Relaxed structures from a DFT study of these cases:
- the Si-H pair (Si on Al's site and interstitial H) in Al (Fm-3m); 108-site supercell
- Si on Al's site in Al (Fm-3m); 108-site supercell
- interstitial H in Al (Fm-3m); 108-site supercell

They can include metastable forms, forms that only their symmetry keeps from distorting, and reference structures, such as a clean host or a free molecule. Many lattices were held, and may come from another functional. Learned potentials proposed many of the starting structures, and made any amorphous part.

A supercell with Si in place of Al and interstitial H (107 Al, 1 H and 1 Si atoms), relaxed in r2SCAN:
109
Lattice="0 0 11.9621 11.9621 0 0 0 11.9621 0" pbc="T T T"
Al 1.997 1.993 -0.001
Al 6.007 1.973 0.005
Al 3.997 3.98 -0.001
Al 1.991 5.978 -0.001
Al 5.983 5.981 0.001
Al 9.967 5.985 -0.001
Al 7.97 7.987 0.004
Al 11.954 7.985 -0.001
Al 1.993 9.97 0.001
Al 9.947 9.994 0.005
Al 4 11.958 0.004
H 7.035 11.022 0.94
Al 1.993 -0.001 1.992
Al 3.973 2.007 1.994
Al 7.97 1.973 1.968
Al 11.959 1.989 1.988
Al 1.992 3.989 1.994
Al 5.987 3.981 1.988
Al 9.963 3.984 1.988
Al 0.002 5.979 1.994
Al 3.986 5.978 1.993
Al 7.974 5.981 1.992
Al 1.991 7.974 1.993
Al 5.98 7.969 1.995
Al 9.982 7.961 1.994
Al 3.981 9.967 1.995
Al 11.955 9.974 1.988
Al 9.947 11.958 1.968
Al 5.917 0.041 2.058
Al 8.016 9.904 2.058
Al 3.97 0.004 4.005
Al 11.954 0.001 3.977
Al 1.988 1.998 3.991
Al 5.98 2.007 4.002
Al 9.961 1.986 3.975
Al 0.002 3.99 3.984
Al 3.982 3.994 3.993
Al 7.976 3.98 3.977
Al 1.994 5.982 3.99
Al 5.982 5.978 3.988
Al 9.972 5.975 3.991
Al 0.007 7.969 3.993
Al 3.984 7.971 3.991
Al 7.978 7.957 4.005
Al 1.991 9.969 3.988
Al 5.98 9.967 3.994
Al 9.982 9.968 4.002
Al 7.97 11.958 3.975
Al 1.991 0.001 5.984
Al 5.983 -0.001 5.981
Al 9.967 0.001 5.978
Al 0.001 1.995 5.977
Al 3.984 1.998 5.987
Al 7.976 1.993 5.978
Al 1.994 3.994 5.981
Al 5.981 3.989 5.983
Al 9.969 3.988 5.977
Al 0.007 5.981 5.981
Al 3.985 5.982 5.981
Al 7.976 5.978 5.984
Al 1.994 7.972 5.981
Al 5.982 7.974 5.984
Al 9.972 7.971 5.987
Al 0.002 9.968 5.983
Al 3.986 9.969 5.984
Al 7.974 9.97 5.981
Al 0.008 0.003 7.967
Al 3.997 0.001 7.983
Al 7.978 0.003 7.974
Al 1.997 1.995 7.974
Al 5.987 1.989 7.978
Al 9.973 1.998 7.966
Al 0.003 3.991 7.971
Al 3.991 3.99 7.973
Al 7.977 3.995 7.967
Al 1.994 5.981 7.968
Al 5.981 5.979 7.973
Al 9.969 5.985 7.974
Al 0.002 7.978 7.973
Al 3.982 7.969 7.968
Al 7.976 7.985 7.983
Al 1.992 9.968 7.973
Al 5.987 9.974 7.981
Al 9.963 9.975 7.978
Al 10.001 0.01 9.936
Al 7.985 2.026 9.936
Al 1.997 0.001 9.969
Al 0.009 1.998 9.964
Al 4 1.986 9.976
Al 1.997 3.988 9.967
Al 5.987 3.984 9.974
Al 9.973 3.996 9.964
Al 0.001 5.985 9.967
Al 3.984 5.975 9.965
Al 7.976 5.985 9.969
Al 1.988 7.971 9.965
Al 5.98 7.961 9.955
Al 9.961 7.987 9.976
Al 3.973 9.968 9.955
Al 7.97 9.994 9.989
Al 11.959 9.975 9.974
Al 6.007 11.958 9.989
Si 8.135 0.16 11.802
Al 5.917 9.904 11.921
Al 0.001 0.003 11.959
Al 10.001 2.026 11.952
Al 0.008 3.995 11.959
Al 7.978 3.989 11.959
Al 3.97 7.957 11.958

A supercell with Si in place of Al and interstitial H (107 Al, 1 H and 1 Si atoms), relaxed in r2SCAN:
109
Lattice="0 0 11.9621 11.9621 0 0 0 11.9621 0" pbc="T T T"
Al 3.993 0 -0.001
Al 5.967 1.989 0.022
Al 3.984 3.987 0.005
Al 7.969 4.004 0.023
Al 5.977 5.99 0.005
Al -0.001 7.971 0.005
Al 7.975 7.98 -0.001
Al 2.002 9.964 0.005
Al 9.963 9.955 0.022
Al 0.017 11.956 0.023
Al 1.998 -0.001 1.998
Al 5.995 0 1.979
Al 9.955 -0.001 1.979
Al 3.985 1.991 1.995
Al 7.974 1.981 1.979
Al 11.957 1.989 1.989
Al 1.993 3.985 1.993
Al 5.98 3.989 1.998
Al 9.963 3.982 1.989
Al 3.986 5.984 1.996
Al 7.974 5.986 1.998
Al 11.96 5.98 1.993
Al 1.997 7.973 1.996
Al 5.986 7.978 1.99
Al 9.966 7.973 1.995
Al 0.001 9.967 1.998
Al 3.991 9.973 1.99
Al 7.975 9.982 1.979
Al 3.989 -0.001 3.976
Al 7.975 0 3.98
Al 11.955 0 3.982
Al 1.999 1.994 3.982
Al 5.987 1.989 3.983
Al 9.964 1.989 3.983
Al 0.005 3.993 3.981
Al 3.986 3.988 3.988
Al 7.975 3.98 3.982
Al 1.996 5.983 3.988
Al 5.983 5.981 3.986
Al 9.969 5.986 3.982
Al 0.001 7.974 3.988
Al 3.985 7.972 3.986
Al 7.974 7.977 3.976
Al 1.994 9.97 3.986
Al 5.981 9.968 3.976
Al 9.964 9.974 3.983
Al 1.994 0 5.982
Al 9.963 0.004 5.985
Al 0.021 1.998 5.959
Al 3.989 1.992 5.982
Al 7.979 1.988 5.985
Al 2.001 3.995 5.976
Al 5.985 3.982 5.985
Al 9.972 4.008 5.959
Al 0.008 5.989 5.976
Al 3.984 5.982 5.982
Al 7.975 5.981 5.982
Al 1.994 7.971 5.982
Al 5.977 7.968 5.976
Al 9.967 7.977 5.982
Al 7.97 9.949 5.96
Al 3.981 9.965 5.976
Al 11.957 9.972 5.985
Al 5.961 11.957 5.96
Al 10.034 2.06 7.904
Al 7.907 11.895 7.911
Al 3.994 0.001 7.981
Al 11.953 0.003 7.985
Al 1.993 1.993 7.976
Al 5.991 1.985 7.984
Al 0.021 4.009 7.969
Al 3.987 3.987 7.974
Al 7.978 3.978 7.985
Al 1.998 5.986 7.97
Al 5.983 5.982 7.976
Al 9.967 5.981 7.976
Al -0.001 7.974 7.974
Al 3.982 7.969 7.973
Al 7.976 7.981 7.981
Al 1.994 9.97 7.976
Al 5.963 9.95 7.973
Al 9.96 9.979 7.984
H 8.973 0.999 8.999
Al 1.993 0 9.969
Al 5.996 0.005 9.977
Al 3.99 1.989 9.972
Al 11.953 1.985 9.968
Al 1.992 3.984 9.968
Al 5.962 4.007 9.977
Al 9.96 3.979 9.968
Al 3.983 5.986 9.97
Al 7.975 5.981 9.969
Al 11.959 5.98 9.968
Al 1.998 7.971 9.97
Al 5.987 7.98 9.973
Al 9.964 7.978 9.972
Al 0.02 9.949 9.977
Al 3.992 9.974 9.973
Al 7.979 9.984 9.977
Al 7.903 2.055 10.053
Al 10.03 11.89 10.053
Si 7.989 0.014 11.942
Al 1.992 1.992 11.961
Al 9.955 1.98 11.959
Al 11.953 3.978 11.958
Al 1.994 5.981 11.96
Al 9.967 5.98 11.961
Al 3.994 7.982 11.96
Al 5.999 9.987 11.959

A supercell with Si in place of Al and interstitial H (107 Al, 1 H and 1 Si atoms), relaxed in r2SCAN:
109
Lattice="0 0 11.9621 11.9621 0 0 0 11.9621 0" pbc="T T T"
Si 8.004 0.001 0.03
Al 11.957 0 -0.001
Al 5.996 2.011 0.023
Al 9.961 1.985 0.003
Al 3.993 3.982 -0.001
Al 7.98 3.992 0.006
Al 11.956 3.981 -0.001
Al 1.988 5.973 0.005
Al 9.968 5.982 -0.001
Al 3.987 7.958 0.021
Al 11.949 7.976 0.004
Al 1.972 9.964 0.021
Al 1.995 -0.001 1.993
Al 5.994 0 1.98
Al 9.962 0.001 1.987
Al 3.991 1.989 1.99
Al 7.978 1.985 1.986
Al 11.957 1.989 1.989
Al 1.995 3.988 1.994
Al 5.986 3.99 1.996
Al 9.967 3.986 1.992
Al 3.987 5.977 1.998
Al 7.974 5.982 1.993
Al 11.958 5.979 1.996
Al 1.988 7.971 2.001
Al 5.985 7.979 1.99
Al 9.964 7.981 1.989
Al 3.991 9.973 1.99
Al 7.973 9.981 1.981
Al 11.953 9.972 1.994
Al 3.994 0 3.982
Al 7.974 0 3.982
Al 11.952 0.001 3.977
Al 1.988 1.998 3.978
Al 5.985 1.989 3.983
Al 9.964 1.989 3.982
Al 3.986 3.993 3.984
Al 7.974 3.981 3.981
Al 11.961 3.991 3.986
Al 1.995 5.981 3.991
Al 5.982 5.976 3.982
Al 9.971 5.979 3.983
Al 0 7.975 3.987
Al 3.987 7.975 3.989
Al 7.979 7.976 3.974
Al 1.994 9.969 3.987
Al 5.985 9.973 3.984
Al 9.969 9.972 3.978
Al 1.973 0.005 5.96
Al 9.967 -0.001 5.982
Al 3.984 2.014 5.96
Al 7.971 1.989 5.985
Al 11.953 1.998 5.976
Al 1.99 3.998 5.977
Al 5.981 3.985 5.984
Al 9.969 3.988 5.982
Al 0.003 5.981 5.983
Al 3.984 5.982 5.983
Al 7.979 5.973 5.976
Al 1.998 7.975 5.985
Al 5.987 7.955 5.96
Al 9.976 7.971 5.976
Al -0.001 9.969 5.982
Al 3.992 9.973 5.986
Al 7.996 9.964 5.96
Al 5.978 11.958 5.986
Al 3.926 0.068 7.913
Al 6.052 9.904 7.91
Al 11.957 0 7.981
Al 1.973 2.014 7.971
Al 5.981 1.983 7.985
Al 9.964 1.989 7.979
Al 3.987 3.988 7.974
Al 7.974 3.982 7.98
Al 11.959 3.993 7.973
Al 1.996 5.982 7.972
Al 5.981 5.981 7.975
Al 9.972 5.977 7.975
Al 0.002 7.975 7.974
Al 3.991 7.978 7.978
Al 7.996 7.958 7.974
Al 1.998 9.973 7.98
Al 9.965 9.973 7.979
Al 7.972 11.957 7.987
H 5.004 10.976 8.991
Al 9.954 0 9.981
Al 3.998 1.983 9.969
Al 7.998 2.011 9.984
Al 11.958 1.989 9.972
Al 1.996 3.985 9.969
Al 5.984 3.986 9.971
Al 9.971 3.99 9.973
Al 3.988 5.981 9.969
Al 7.973 5.981 9.968
Al 11.957 5.976 9.97
Al 1.973 7.955 9.974
Al 5.98 7.981 9.967
Al 9.965 7.979 9.972
Al 3.923 9.904 10.039
Al 7.973 9.977 9.975
Al 11.959 9.973 9.972
Al 1.999 11.958 9.965
Al 6.082 0.063 10.069
Al 1.997 1.989 11.958
Al 5.981 5.981 11.961
Al 7.972 7.982 11.959
Al 5.988 9.977 11.96
Al 9.956 9.981 11.96
Al 4 11.957 11.959

A supercell with Si in place of Al and interstitial H (107 Al, 1 H and 1 Si atoms), relaxed in r2SCAN:
109
Lattice="0 0 11.9621 11.9621 0 0 0 11.9621 0" pbc="T T T"
Al 1.999 1.994 0.002
Al 5.987 1.982 0.003
Al 9.96 1.985 0.042
Al 3.992 3.981 -0.001
Al 1.995 5.982 0.003
Al 5.982 5.983 0.001
Al 9.968 5.986 0.002
Al 3.994 7.981 0.003
Al 11.956 7.98 -0.001
Al 1.995 9.969 0.001
Al 5.993 9.981 0.003
Al 9.957 9.975 0.003
Al 0.001 1.99 1.997
Al 3.99 1.991 1.994
Al 7.972 1.982 1.987
Al 1.995 3.99 1.994
Al 5.985 3.986 1.99
Al 9.965 3.989 1.997
Al 0.003 5.983 1.994
Al 3.99 5.983 1.994
Al 7.973 5.983 1.993
Al 1.996 7.977 1.994
Al 5.983 7.978 1.992
Al 9.965 7.977 1.994
Al -0.001 9.972 1.99
Al 3.991 9.97 1.992
Al 7.972 9.981 1.981
Al 1.995 11.961 1.993
Al 5.993 11.959 1.981
Al 9.957 11.959 1.987
Al 7.977 0.002 3.981
Al 11.956 0.001 3.983
Al 1.997 1.993 3.987
Al 5.981 1.991 3.985
Al 9.964 1.99 3.984
Al -0.001 3.986 3.989
Al 3.987 3.992 3.988
Al 7.976 3.981 3.983
Al 1.995 5.983 3.991
Al 5.981 5.983 3.985
Al 9.968 5.985 3.987
Al 0.005 7.974 3.988
Al 3.986 7.973 3.989
Al 7.972 7.981 3.981
Al 1.996 9.968 3.985
Al 5.983 9.97 3.984
Al 9.965 9.968 3.985
Al 3.994 11.959 3.981
Al 0.001 1.993 5.978
Al 3.988 1.993 5.978
Al 7.973 1.994 5.976
Al 1.994 3.992 5.981
Al 5.981 3.99 5.979
Al 9.968 3.989 5.978
Al 0.005 5.981 5.981
Al 3.984 5.983 5.979
Al 7.972 5.982 5.98
Al 1.995 7.971 5.979
Al 5.981 7.977 5.979
Al 9.968 7.975 5.978
Al 0.003 9.968 5.979
Al 3.99 9.968 5.979
Al 7.973 9.969 5.98
Al 1.995 11.959 5.98
Al 5.982 11.961 5.98
Al 9.968 11.96 5.976
Al 9.964 1.989 7.946
Al 3.992 0.001 7.981
Al 7.982 0.007 7.986
Al 11.95 0.005 7.987
Al 1.997 1.993 7.974
Al 5.978 1.99 7.974
Al 3.985 3.986 7.976
Al 7.98 3.975 7.987
Al 11.954 3.98 7.982
Al 1.994 5.981 7.97
Al 5.981 5.983 7.972
Al 9.968 5.984 7.974
Al -0.001 7.973 7.976
Al 3.987 7.974 7.97
Al 7.976 7.98 7.981
Al 1.995 9.968 7.972
Al 5.985 9.972 7.976
Al 9.965 9.965 7.974
H 9.896 1.921 10.041
Al 0.028 1.989 9.973
Al 3.991 1.99 9.972
Al 7.932 1.985 9.977
Al 1.997 3.989 9.969
Al 5.978 3.989 9.972
Al 9.964 4.016 9.973
Al 0.001 5.984 9.969
Al 3.988 5.985 9.969
Al 7.973 5.986 9.969
Al 1.997 7.975 9.969
Al 5.981 7.977 9.972
Al 9.964 7.978 9.972
Al 0.001 9.965 9.972
Al 3.99 9.968 9.972
Al 7.972 9.975 9.98
Al 9.96 11.92 9.977
Al 1.999 11.96 9.969
Al 5.987 11.959 9.98
Si 7.997 0.022 11.94
Al 3.993 0.002 11.96
Al 11.951 0.007 11.955
Al 7.982 3.976 11.955
Al 11.95 3.975 11.957
Al 7.977 7.981 11.96

A supercell with Si in place of Al and interstitial H (107 Al, 1 H and 1 Si atoms), relaxed in r2SCAN:
109
Lattice="0 0 11.9621 11.9621 0 0 0 11.9621 0" pbc="T T T"
Al 1.994 1.994 0
Al 5.965 1.98 0
Al 9.984 1.98 0
H 7.975 2.141 0
Al 3.99 3.983 0
Al 7.975 4.036 0
Al 11.959 3.983 0
Al 1.994 5.983 0
Al 5.978 5.99 0
Al 9.972 5.99 0
Al 0 7.98 0
Al 3.987 7.98 0
Al 7.975 7.97 0
Al 1.994 9.967 0
Al 5.989 9.968 0
Al 9.961 9.968 0
Si 7.975 11.855 0
Al 3.991 11.96 0
Al 11.959 11.96 0
Al 1.994 0.003 1.991
Al 6.002 0.006 1.972
Al 9.947 0.006 1.972
Al 0 1.99 1.992
Al 3.988 1.99 1.992
Al 7.975 1.98 2.009
Al 1.994 3.986 1.991
Al 5.992 3.979 1.983
Al 9.958 3.979 1.983
Al -0.001 5.979 1.995
Al 3.988 5.979 1.995
Al 7.975 5.99 1.997
Al 1.994 7.977 1.997
Al 5.987 7.98 1.988
Al 9.963 7.98 1.988
Al 3.991 9.971 1.993
Al 7.975 9.968 1.986
Al 11.959 9.971 1.993
Al 1.994 1.992 3.989
Al 5.983 1.99 3.987
Al 9.967 1.99 3.987
Al 0.001 3.989 3.989
Al 3.986 3.989 3.989
Al 7.975 3.983 3.985
Al 1.994 5.981 3.992
Al 5.98 5.979 3.987
Al 9.97 5.979 3.987
Al 0.002 7.973 3.989
Al 3.986 7.973 3.989
Al 7.975 7.98 3.988
Al 1.994 9.968 3.988
Al 5.982 9.971 3.984
Al 9.967 9.971 3.984
Al 3.993 11.958 3.982
Al 7.975 11.96 3.984
Al 11.957 11.958 3.982
Al 5.984 0.003 5.981
Al 9.966 0.003 5.981
Al 0.001 1.992 5.981
Al 3.986 1.992 5.981
Al 7.975 1.994 5.981
Al 1.994 3.991 5.981
Al 5.983 3.986 5.981
Al 9.966 3.986 5.981
Al 0.005 5.981 5.981
Al 3.983 5.981 5.981
Al 7.975 5.983 5.981
Al 1.994 7.971 5.981
Al 5.978 7.977 5.981
Al 9.972 7.977 5.981
Al 0.001 9.968 5.981
Al 3.987 9.968 5.981
Al 7.975 9.967 5.981
Al 1.994 11.959 5.981
Al 1.994 1.992 7.973
Al 5.983 1.99 7.975
Al 9.967 1.99 7.975
Al 0.001 3.989 7.973
Al 3.986 3.989 7.973
Al 7.975 3.983 7.978
Al 1.994 5.981 7.97
Al 5.98 5.979 7.976
Al 9.97 5.979 7.976
Al 0.002 7.973 7.973
Al 3.986 7.973 7.973
Al 7.975 7.98 7.974
Al 1.994 9.968 7.974
Al 5.982 9.971 7.978
Al 9.967 9.971 7.978
Al 3.993 11.958 7.98
Al 7.975 11.96 7.978
Al 11.957 11.958 7.98
Al 1.994 0.003 9.971
Al 6.002 0.006 9.99
Al 9.947 0.006 9.99
Al 0 1.99 9.97
Al 3.988 1.99 9.97
Al 7.975 1.98 9.953
Al 1.994 3.986 9.971
Al 5.992 3.979 9.979
Al 9.958 3.979 9.979
Al -0.001 5.979 9.967
Al 3.988 5.979 9.967
Al 7.975 5.99 9.965
Al 1.994 7.977 9.965
Al 5.987 7.98 9.974
Al 9.963 7.98 9.974
Al 3.991 9.971 9.97
Al 7.975 9.968 9.976
Al 11.959 9.971 9.97
